Relaxed point defects in Sc2Si2O7 (Fd-3m)

Each is one defect in a periodic cell, named by the atoms that it adds and removes. Nearby atoms may have rearranged, and its site needn't be the most stable one. Unless it was free, the lattice is the bulk crystal's, which may come from another functional.

One interstitial P atom (O56PSc16Si16, charge -1), loosely relaxed in r2SCAN:
89
Lattice="0 9.2863 0 -9.2863 0 0 0 0 9.2863" pbc="T T T"
Si -4.65 0.004 0.016
Si -2.315 2.324 0.018
Sc -7.101 2.453 0.047
Si -0.033 4.657 0.018
Sc -2.286 7.068 0.182
O -7.484 0.659 0.59
O -1.209 3.536 0.705
O -5.751 8.067 0.667
O -5.214 1.177 1.148
O -8.133 7.559 1.138
P -9.215 0.975 1.203
O -3.508 3.05 1.157
O -8.129 4.045 1.214
O -6.255 5.803 1.154
O -3.507 5.816 1.17
O -0.71 5.812 1.182
O -3.494 8.599 1.199
O -1.802 1.235 1.308
O -5.834 3.491 1.638
O -1.289 8.04 1.77
Si -4.673 2.317 2.303
Sc -2.407 4.595 2.31
Si -6.907 4.716 2.346
Sc -4.7 7.004 2.275
Si -0.006 6.979 2.322
Sc -7.126 0.006 2.361
Si -2.372 9.272 2.408
Sc -9.085 2.71 2.59
O -8.105 5.841 3.034
O -3.535 1.157 3.075
O -5.853 1.662 3.447
O -3.985 3.485 3.469
O -7.546 3.587 3.548
O -5.755 5.377 3.477
O -1.125 6.29 3.545
O -5.839 8.149 3.462
O -3.071 8.125 3.544
O -8.62 8.151 3.496
O -1.257 0.66 3.603
O -1.248 3.57 3.586
O -8.156 1.254 4.023
O -3.439 5.781 3.987
Sc -4.655 0.025 4.595
Si -4.61 4.648 4.647
Sc -6.984 7.023 4.647
Si -0.015 0.02 4.673
Sc -2.328 2.26 4.653
Si -6.929 2.354 4.669
Sc -0.084 4.754 4.708
Si -2.316 6.972 4.656
O -5.776 3.495 5.345
O -1.135 8.106 5.366
O -6.205 1.169 5.75
O -3.491 1.132 5.821
O -0.679 1.171 5.833
O -8.112 3.08 5.803
O -3.464 3.94 5.802
O -8.102 5.822 5.815
O -5.306 5.791 5.81
O -1.63 5.793 5.835
O -8.069 8.642 5.764
O -3.436 7.613 5.851
O -5.735 8.115 6.21
O -1.148 3.506 6.294
Si -6.838 -0.001 6.876
Si -9.279 2.37 6.941
Sc -6.882 4.651 6.918
Sc -4.629 2.266 7.028
Si -2.345 4.613 6.984
Sc -0.087 6.787 7.003
Si -4.61 6.938 6.977
Sc -2.399 9.229 6.993
O -7.993 1.256 7.464
O -3.495 5.753 7.644
O -5.691 0.645 8.029
O -7.494 8.032 7.987
O -1.162 1.634 8.096
O -5.809 3.468 8.13
O -3.01 3.452 8.127
O -1.168 5.305 8.128
O -5.783 6.236 8.122
O -1.21 8.028 8.088
O -8.625 3.487 8.156
O -3.934 8.098 8.151
O -3.439 1.133 8.612
O -8.137 5.795 8.599
Sc -8.992 9.228 8.598
Sc -4.619 4.648 9.252
Si -6.947 6.953 9.283

One interstitial P atom (O56PSc16Si16, charge +1), loosely relaxed in r2SCAN:
89
Lattice="0 9.2863 0 -9.2863 0 0 0 0 9.2863" pbc="T T T"
Sc -7.237 2.309 -0.001
Sc -4.759 4.6 0.039
Si -6.926 6.933 0.014
Si -4.672 9.258 0.012
Sc -9.129 9.134 0.066
O -1.314 3.543 0.424
O -5.763 8.07 0.718
O -1.69 1.177 0.91
P -0.396 2.261 0.88
O -3.526 2.998 1.06
O -8.149 4.014 1.084
O -3.487 5.789 1.099
O -0.697 5.79 1.132
O -3.428 8.614 1.132
O -5.283 1.093 1.221
O -6.273 5.761 1.15
O -8.088 7.575 1.177
O -8.063 0.988 1.454
O -5.824 3.443 1.634
O -1.107 8.155 1.622
Si -4.616 2.304 2.291
Si -6.957 4.611 2.313
Sc -2.295 4.696 2.288
Si -9.262 6.946 2.312
Sc -4.592 6.946 2.319
Si -2.283 9.272 2.325
Sc -6.752 9.273 2.38
O -3.351 1.228 2.947
O -8.143 5.732 3.006
Sc -9.009 2.206 3.083
O -1.056 0.626 3.43
O -3.954 3.516 3.415
O -1.175 6.3 3.447
O -7.494 3.445 3.525
O -1.17 3.538 3.482
O -5.801 5.32 3.466
O -8.566 8.031 3.534
O -2.981 8.158 3.469
O -5.678 1.609 3.55
O -5.71 8.043 3.551
O -3.481 5.843 3.901
O -7.882 0.956 4.134
Sc -2.455 2.449 4.608
Si -4.636 4.677 4.611
Sc -6.955 6.902 4.609
Si -2.336 7.004 4.618
Si -6.828 2.295 4.724
Sc -0.122 4.78 4.671
Si -9.234 9.192 4.671
Sc -4.614 9.223 4.729
O -1.168 8.141 5.323
O -5.74 3.476 5.37
O -0.65 1.185 5.71
O -3.436 4.039 5.687
O -3.49 1.208 5.794
O -8.104 2.976 5.765
O -8.133 5.804 5.811
O -5.329 5.815 5.777
O -1.639 5.859 5.757
O -3.495 7.675 5.774
O -6.229 1.158 5.899
O -8.147 8.546 5.888
O -1.164 3.555 6.205
O -5.81 8.129 6.304
Sc -2.221 0.075 6.881
Si -0.038 2.355 6.885
Sc -6.957 4.615 6.928
Si -2.354 4.701 6.892
Sc -4.77 2.234 7.02
Sc -9.262 7 6.979
Si -4.654 6.971 6.953
Si -6.983 9.269 7.007
O -3.466 5.861 7.582
O -8.202 1.153 7.654
O -1.372 1.756 7.89
O -3.171 3.546 7.997
O -8.651 3.571 8.015
O -1.182 5.39 8.067
O -5.798 6.254 8.119
O -3.984 8.121 8.128
O -1.144 8.18 8.118
O -5.885 0.655 8.197
O -5.917 3.427 8.166
O -7.625 8.124 8.178
O -3.61 1.155 8.517
O -8.12 5.853 8.556
Si -2.576 2.36 9.028
Si -9.27 4.772 9.18
Sc -2.406 7.007 9.175

One interstitial P atom (O56PSc16Si16, charge +3), loosely relaxed in r2SCAN:
89
Lattice="0 9.2863 0 -9.2863 0 0 0 0 9.2863" pbc="T T T"
Si -4.37 0.02 0.018
Si -2.344 2.377 0.023
Si -0.06 4.659 0.026
Si -6.99 6.685 0.019
Sc -0.2 0.16 0.157
Sc -7.131 2.526 0.165
O -5.8 8.115 0.519
O -1.219 3.534 0.735
O -5.279 1.113 1.109
O -8.084 7.591 1.112
O -1.725 1.21 1.21
O -3.539 3.029 1.156
O -8.178 4.047 1.205
O -6.255 5.762 1.194
O -3.513 5.83 1.154
O -0.714 5.855 1.157
O -3.445 8.572 1.19
O -8.323 1.361 1.356
O -5.88 3.455 1.665
O -1.14 8.197 1.662
Si -4.676 2.327 2.325
Sc -2.369 4.686 2.345
Si -0.01 6.994 2.324
Si -2.345 0.025 2.375
Sc -0.149 2.424 2.436
Si -6.998 4.658 2.375
Sc -4.603 6.913 2.439
Sc -7.133 0.16 2.521
O -3.541 1.156 3.025
O -8.131 5.853 3.03
O -5.839 8.158 3.424
O -1.219 0.736 3.533
O -5.88 1.663 3.454
O -7.707 3.535 3.534
O -4.003 3.491 3.489
O -5.817 5.34 3.498
O -1.174 6.32 3.488
O -3.024 8.132 3.497
O -8.636 8.197 3.453
O -1.269 3.587 3.585
O -8.179 1.207 4.044
O -3.499 5.815 3.964
Si -4.66 4.645 4.644
Sc -6.951 6.935 4.613
Si -2.33 6.975 4.646
Sc -4.614 9.284 4.601
Si -0.059 0.024 4.658
Sc -2.357 2.35 4.7
Si -6.999 2.377 4.656
Sc -0.017 4.688 4.667
O -5.817 3.499 5.338
O -1.182 8.133 5.339
O -6.254 1.194 5.76
O -3.513 1.158 5.829
O -3.5 3.966 5.814
O -8.125 5.83 5.828
O -5.334 5.805 5.802
O -1.647 5.815 5.813
O -3.488 7.65 5.803
O -8.163 8.57 5.76
O -0.714 1.158 5.852
O -8.13 3.03 5.853
O -5.812 8.126 6.224
O -1.177 3.486 6.319
Si -6.99 0.02 6.684
Sc -4.605 2.441 6.911
Sc -6.965 4.605 6.936
Sc -0.126 6.915 6.915
Sc -2.296 9.273 6.932
Si -0.009 2.325 6.993
Si -2.329 4.648 6.974
Si -4.636 6.952 6.951
O -8.084 1.112 7.59
O -3.488 5.805 7.647
O -5.801 0.519 8.113
O -3.024 3.499 8.131
O -1.182 5.339 8.132
O -5.811 6.224 8.126
O -7.491 8.115 8.115
O -3.91 8.127 8.125
O -1.139 1.663 8.196
O -5.841 3.425 8.157
O -8.635 3.455 8.195
O -1.108 8.158 8.156
O -3.445 1.192 8.57
O -8.164 5.761 8.569
P -6.84 9.155 9.154
Sc -4.614 4.609 9.273
Sc -2.291 6.934 9.278

One interstitial P atom (O56PSc16Si16, charge +5), loosely relaxed in r2SCAN:
89
Lattice="0 9.2863 0 -9.2863 0 0 0 0 9.2863" pbc="T T T"
O -1.16 3.483 0.668
O -5.802 8.127 0.673
O -5.319 1.136 1.13
O -3.453 3.006 1.126
O -8.151 3.962 1.129
O -6.28 5.829 1.136
O -8.125 1.159 1.156
O -1.635 1.161 1.155
O -3.478 5.806 1.153
O -0.682 5.805 1.156
O -8.123 7.65 1.16
O -3.479 8.601 1.153
O -1.158 8.126 1.625
O -5.805 3.478 1.807
Si -4.44 2.129 2.119
Si -7.16 4.835 2.124
Sc -0.122 2.254 2.249
Sc -2.194 4.715 2.243
Sc -4.571 7.089 2.244
Si -0.022 6.991 2.315
Sc -7.029 9.168 2.252
Si -2.295 9.26 2.313
O -3.454 1.132 2.995
O -8.147 5.831 3.001
O -1.161 0.676 3.477
O -5.81 1.798 3.479
O -7.479 3.483 3.475
P -5.806 3.469 3.479
O -4.133 3.466 3.473
O -1.161 3.484 3.477
O -5.794 5.143 3.485
O -1.159 6.289 3.478
O -8.61 8.126 3.48
O -5.803 8.12 3.479
O -2.996 8.124 3.477
O -8.155 1.135 3.962
O -3.456 5.828 3.953
Si -2.297 6.99 4.641
Si -0.028 9.261 4.644
Sc -2.201 2.253 4.706
Sc -0.123 4.713 4.709
Sc -7.038 7.092 4.713
Sc -4.573 9.163 4.707
Si -7.161 2.124 4.841
Si -4.455 4.845 4.83
O -5.807 3.471 5.151
O -1.163 8.126 5.332
O -6.286 1.132 5.831
O -3.481 1.16 5.8
O -0.687 1.161 5.801
O -8.155 3.003 5.827
O -3.461 3.966 5.82
O -8.129 5.806 5.804
O -5.33 5.83 5.827
O -1.639 5.804 5.798
O -3.486 7.647 5.797
O -8.129 8.602 5.803
O -1.164 3.483 6.283
O -5.806 8.125 6.287
Si -0.028 2.319 6.986
Si -2.299 4.648 6.983
Si -4.641 6.991 6.986
Sc -0.015 6.974 6.972
Si -6.969 9.26 6.99
Sc -2.311 9.276 6.97
Sc -4.576 2.253 7.081
Sc -7.036 4.715 7.087
O -8.126 1.161 7.646
O -3.484 5.804 7.642
O -5.805 0.676 8.124
O -1.161 1.629 8.12
O -8.612 3.484 8.12
O -5.804 3.483 8.121
O -2.998 3.482 8.116
O -1.162 5.337 8.12
O -5.804 6.29 8.124
O -7.658 8.126 8.125
O -3.951 8.126 8.12
O -1.161 8.128 8.121
O -3.481 1.161 8.595
O -8.126 5.805 8.6
Sc -7.033 2.255 9.16
Sc -4.57 4.714 9.157
Si -2.295 2.319 9.254
Si -0.025 4.648 9.256
Si -6.967 6.991 9.26
Sc -2.312 6.978 9.27
Si -4.638 9.262 9.256
Sc -0.009 9.274 9.272

One interstitial P atom (O56PSc16Si16, charge -2, atomic moments summing to 0.7 μB), loosely relaxed in r2SCAN:
89
Lattice="0 9.2863 0 -9.2863 0 0 0 0 9.2863" pbc="T T T"
Si -4.661 0.002 0.019
Si -2.314 2.315 0.03
Si -0.032 4.647 0.024
Sc -7.119 2.416 0.174
Sc -2.297 7.066 0.181
O -7.494 0.526 0.484
O -5.741 8.054 0.649
O -1.214 3.533 0.702
P -9.117 0.938 1.149
O -8.155 7.53 1.108
O -5.25 1.187 1.163
O -3.513 3.054 1.161
O -8.144 4.074 1.23
O -6.259 5.808 1.159
O -3.513 5.82 1.181
O -0.726 5.813 1.176
O -3.505 8.608 1.204
O -1.809 1.242 1.305
O -5.815 3.525 1.671
O -1.297 8.046 1.765
Si -4.662 2.342 2.316
Sc -2.382 4.611 2.32
Sc -4.713 7.018 2.278
Si -0.003 6.998 2.305
Si -2.364 0.005 2.401
Sc -7.091 0.149 2.361
Si -6.919 4.724 2.355
Sc -9.089 2.65 2.569
O -8.109 5.858 3.037
O -3.535 1.17 3.073
O -5.823 1.695 3.485
O -3.978 3.503 3.479
O -5.761 5.396 3.49
O -1.127 6.293 3.53
O -3.066 8.138 3.547
O -8.618 8.167 3.479
O -5.841 8.179 3.453
O -1.249 0.669 3.601
O -7.552 3.616 3.576
O -1.248 3.58 3.596
O -8.151 1.264 4.047
O -3.442 5.793 3.989
Sc -4.669 0.069 4.573
Sc -6.993 7.044 4.625
Si -0.01 0.02 4.664
Sc -2.294 2.282 4.689
Si -6.934 2.375 4.683
Si -4.61 4.658 4.657
Sc -0.019 4.737 4.657
Si -2.311 6.968 4.656
O -5.776 3.505 5.361
O -1.13 8.103 5.357
O -8.06 8.639 5.744
O -3.49 1.141 5.829
O -6.201 1.175 5.752
O -0.68 1.164 5.834
O -8.114 3.086 5.816
O -3.462 3.941 5.807
O -8.08 5.826 5.811
O -5.297 5.791 5.819
O -1.624 5.782 5.828
O -3.422 7.605 5.862
O -5.725 8.114 6.201
O -1.157 3.484 6.3
Si -6.838 9.279 6.866
Si -9.274 2.364 6.951
Sc -6.901 4.64 6.955
Si -2.342 4.608 6.984
Sc -0.096 6.756 6.988
Si -4.605 6.929 6.975
Sc -2.414 9.21 6.986
Sc -4.643 2.265 7.055
O -7.997 1.24 7.435
O -3.49 5.747 7.659
O -5.684 0.624 8.018
O -7.5 7.999 7.951
O -1.171 1.625 8.094
O -3.013 3.443 8.13
O -1.164 5.287 8.125
O -5.783 6.23 8.123
O -1.237 7.993 8.066
O -8.631 3.472 8.168
O -5.825 3.453 8.163
O -3.934 8.093 8.151
Sc -9.028 9.204 8.518
O -3.454 1.135 8.622
O -8.134 5.776 8.585
Sc -4.641 4.639 9.275
Si -6.959 6.952 9.282

One interstitial P atom (O56PSc16Si16, atomic moments summing to 0.8 μB), loosely relaxed in r2SCAN:
89
Lattice="0 9.2863 0 -9.2863 0 0 0 0 9.2863" pbc="T T T"
Si -4.627 0.027 0.008
Si -2.28 2.324 0.019
Sc -2.285 6.991 0.063
O -1.096 3.462 0.69
O -5.824 8.173 0.669
O -7.916 1.3 0.896
O -5.247 1.246 1.083
O -8.058 4.056 1.115
O -3.449 3.047 1.17
O -6.241 5.846 1.155
O -3.466 5.841 1.209
O -0.695 5.832 1.162
O -8.125 7.559 1.177
O -3.538 8.586 1.233
O -1.883 1.167 1.37
P -0.306 0.29 1.502
O -5.763 3.545 1.607
O -1.27 8.129 1.865
Sc -9.121 2.505 2.238
Si -4.665 2.354 2.3
Si -6.915 4.693 2.307
Sc -4.738 7.004 2.288
Sc -7.193 9.275 2.28
Sc -2.396 4.612 2.413
Si -9.268 6.891 2.372
Si -2.559 9.26 2.522
O -8.116 5.78 3.022
O -3.626 1.153 3.09
O -5.878 1.682 3.408
O -7.607 3.516 3.44
O -5.882 8.175 3.445
O -3.975 3.491 3.474
O -1.151 3.457 3.496
O -5.781 5.368 3.479
O -1.169 6.243 3.509
O -8.632 8.053 3.565
O -3.15 8.071 3.581
O -1.376 0.582 3.703
O -8.191 1.188 3.968
O -3.447 5.748 4.01
Sc -4.772 0.126 4.574
Si -6.975 2.348 4.598
Sc -9.249 4.636 4.602
Sc -2.219 2.261 4.71
Si -4.638 4.635 4.653
Si -2.332 6.921 4.689
Sc -6.966 7.025 4.663
Si -0.019 9.274 4.694
O -5.811 3.501 5.299
O -1.138 8.062 5.383
O -6.225 1.174 5.707
O -8.137 3.068 5.728
O -3.471 1.111 5.803
O -3.48 3.933 5.83
O -8.111 5.81 5.782
O -5.303 5.798 5.82
O -1.613 5.753 5.824
O -8.079 8.634 5.804
O -0.653 1.141 5.881
O -3.402 7.571 5.908
O -5.722 8.14 6.223
O -1.16 3.462 6.285
Si -6.83 0.031 6.872
Si -9.234 2.395 6.943
Sc -6.908 4.667 6.913
Sc -0.084 6.824 6.948
Sc -4.53 2.333 6.979
Si -2.315 4.614 6.977
Si -4.612 6.944 6.982
Sc -2.392 9.161 6.958
O -7.907 1.335 7.466
O -3.459 5.775 7.693
O -5.69 0.712 8.047
O -5.675 3.576 8.038
O -7.488 8.139 8.044
O -2.957 3.459 8.136
O -8.549 3.555 8.078
O -1.15 5.312 8.134
O -5.772 6.291 8.127
O -1.133 8.084 8.126
O -1.052 1.672 8.182
O -3.936 8.109 8.17
Sc -8.965 0.099 8.634
O -3.39 1.134 8.599
O -8.123 5.86 8.571
Sc -6.793 2.444 9.244
Si -9.254 4.671 9.273
Sc -4.57 4.692 9.271
Si -6.941 6.983 9.271

One interstitial P atom (O56PSc16Si16, charge +2, atomic moments summing to 0.8 μB), loosely relaxed in r2SCAN:
89
Lattice="0 9.2863 0 -9.2863 0 0 0 0 9.2863" pbc="T T T"
Si -4.504 0.022 0.017
Si -2.337 2.348 0.025
Si -0.031 4.653 0.028
Si -6.991 6.82 0.02
Sc -0.224 0.053 0.25
Sc -7.018 2.544 0.259
O -5.986 8.305 0.516
O -1.189 3.506 0.721
O -5.278 1.225 1.087
O -8.19 7.594 1.096
O -1.75 1.209 1.238
O -3.506 3.053 1.171
O -8.179 4.068 1.239
O -3.51 5.829 1.178
O -0.735 5.824 1.172
O -6.264 5.871 1.223
O -3.554 8.582 1.219
O -8.302 1.336 1.404
O -5.828 3.554 1.685
O -1.24 8.144 1.678
Si -4.665 2.353 2.32
Si -0.037 6.98 2.323
Si -2.392 0.022 2.378
Sc -0.147 2.454 2.38
Si -6.993 4.707 2.381
Sc -2.366 4.676 2.355
Sc -7.121 0.128 2.489
Sc -4.595 6.914 2.461
O -3.555 1.163 3.04
O -8.132 5.871 3.048
O -5.89 1.686 3.409
O -8.669 8.21 3.407
O -5.84 8.153 3.433
O -1.241 0.723 3.536
O -3.991 3.491 3.503
O -7.692 3.556 3.539
O -5.811 5.352 3.524
O -1.178 6.307 3.502
O -3.039 8.129 3.522
O -1.258 3.575 3.593
O -8.178 1.205 4.032
O -3.495 5.81 3.988
Sc -4.605 0 4.593
Si -0.057 0.02 4.629
Si -6.992 2.37 4.628
Sc -6.936 6.907 4.616
Sc -2.336 2.322 4.7
Si -4.649 4.63 4.673
Sc -0.007 4.664 4.688
Si -2.317 6.966 4.672
O -5.807 3.477 5.344
O -1.164 8.124 5.343
O -6.226 1.154 5.679
O -8.126 8.536 5.678
O -3.495 1.139 5.834
O -3.482 3.948 5.828
O -8.108 5.808 5.838
O -5.316 5.774 5.838
O -1.63 5.798 5.827
O -3.454 7.633 5.841
O -0.699 1.145 5.851
O -8.115 3.011 5.854
O -5.77 8.085 6.166
O -1.155 3.47 6.326
Si -6.931 9.245 6.593
Sc -4.603 2.399 6.936
Sc -0.079 6.924 6.933
Si -9.279 2.306 7.001
Sc -6.98 4.585 6.982
Si -2.308 4.627 6.984
Si -4.619 6.937 6.971
Sc -2.283 9.279 6.972
O -8.029 1.05 7.481
O -3.469 5.786 7.669
O -5.775 0.525 7.996
O -7.498 8.089 8
O -3.005 3.476 8.135
O -1.157 5.321 8.135
O -1.117 1.627 8.197
O -8.597 3.433 8.195
O -5.801 3.441 8.158
O -5.783 6.26 8.163
O -3.941 8.103 8.159
O -1.124 8.118 8.155
O -3.458 1.164 8.584
O -8.131 5.772 8.588
P -7.096 0.13 8.962
Sc -4.614 4.644 9.269
Sc -2.317 6.932 9.279

One interstitial P atom (O56PSc16Si16, charge +4, atomic moments summing to 0.8 μB), loosely relaxed in r2SCAN:
89
Lattice="0 9.2863 0 -9.2863 0 0 0 0 9.2863" pbc="T T T"
Si -4.348 0.039 0.037
Si -2.343 2.387 0.019
Si -0.071 4.659 0.021
Si -7.009 6.666 0.038
Sc -0.269 0.132 0.129
Sc -7.103 2.588 0.134
O -5.823 8.141 0.556
O -1.211 3.527 0.729
O -5.307 1.109 1.105
O -8.078 7.622 1.11
O -1.709 1.209 1.208
O -8.222 1.252 1.25
O -3.539 3.021 1.155
O -8.178 4.027 1.206
O -6.259 5.763 1.206
O -3.506 5.822 1.169
O -0.705 5.855 1.155
O -3.446 8.575 1.204
O -5.875 3.46 1.668
O -1.145 8.191 1.666
Si -4.674 2.334 2.333
Sc -2.358 4.665 2.347
Si -0.017 6.991 2.332
Si -2.343 0.021 2.385
Sc -0.091 2.392 2.394
Si -6.992 4.658 2.386
Sc -4.586 6.901 2.467
Sc -7.105 0.131 2.585
O -3.54 1.155 3.018
O -8.129 5.853 3.021
O -5.825 8.142 3.447
O -1.211 0.73 3.525
O -5.874 1.667 3.46
O -7.7 3.527 3.526
O -3.993 3.493 3.491
O -1.218 3.534 3.533
O -5.817 5.339 3.508
O -1.177 6.308 3.491
O -3.022 8.132 3.506
O -8.639 8.19 3.46
O -8.179 1.207 4.025
O -3.5 5.815 3.973
Sc -6.954 6.922 4.62
Sc -4.604 9.283 4.608
Si -0.071 0.021 4.658
Sc -2.342 2.35 4.68
Si -6.993 2.387 4.657
Si -4.657 4.652 4.651
Sc -0.026 4.675 4.654
Si -2.337 6.972 4.651
O -5.816 3.508 5.337
O -1.192 8.132 5.337
O -6.259 1.206 5.761
O -3.506 1.172 5.821
O -3.5 3.975 5.814
O -8.141 5.822 5.82
O -5.343 5.816 5.814
O -1.658 5.815 5.813
O -3.5 7.659 5.814
O -8.177 8.575 5.763
O -0.706 1.157 5.852
O -8.127 3.021 5.854
O -5.829 8.141 6.249
O -1.179 3.491 6.308
Si -7.009 0.039 6.664
Sc -4.587 2.468 6.899
Sc -6.966 4.613 6.921
Sc -0.153 6.9 6.899
Sc -2.304 9.271 6.919
Si -0.017 2.334 6.989
Si -2.336 4.653 6.971
Si -4.652 6.967 6.966
O -8.079 1.109 7.62
O -3.499 5.816 7.657
O -5.824 0.556 8.137
O -5.826 3.448 8.141
O -3.023 3.508 8.131
O -1.192 5.338 8.131
O -5.827 6.25 8.142
O -7.528 8.143 8.143
O -3.933 8.143 8.141
O -1.132 8.14 8.14
O -1.144 1.668 8.19
O -8.638 3.462 8.189
O -3.446 1.206 8.574
O -8.177 5.764 8.574
P -6.811 9.132 9.13
Sc -4.604 4.618 9.271
Sc -2.297 6.92 9.278
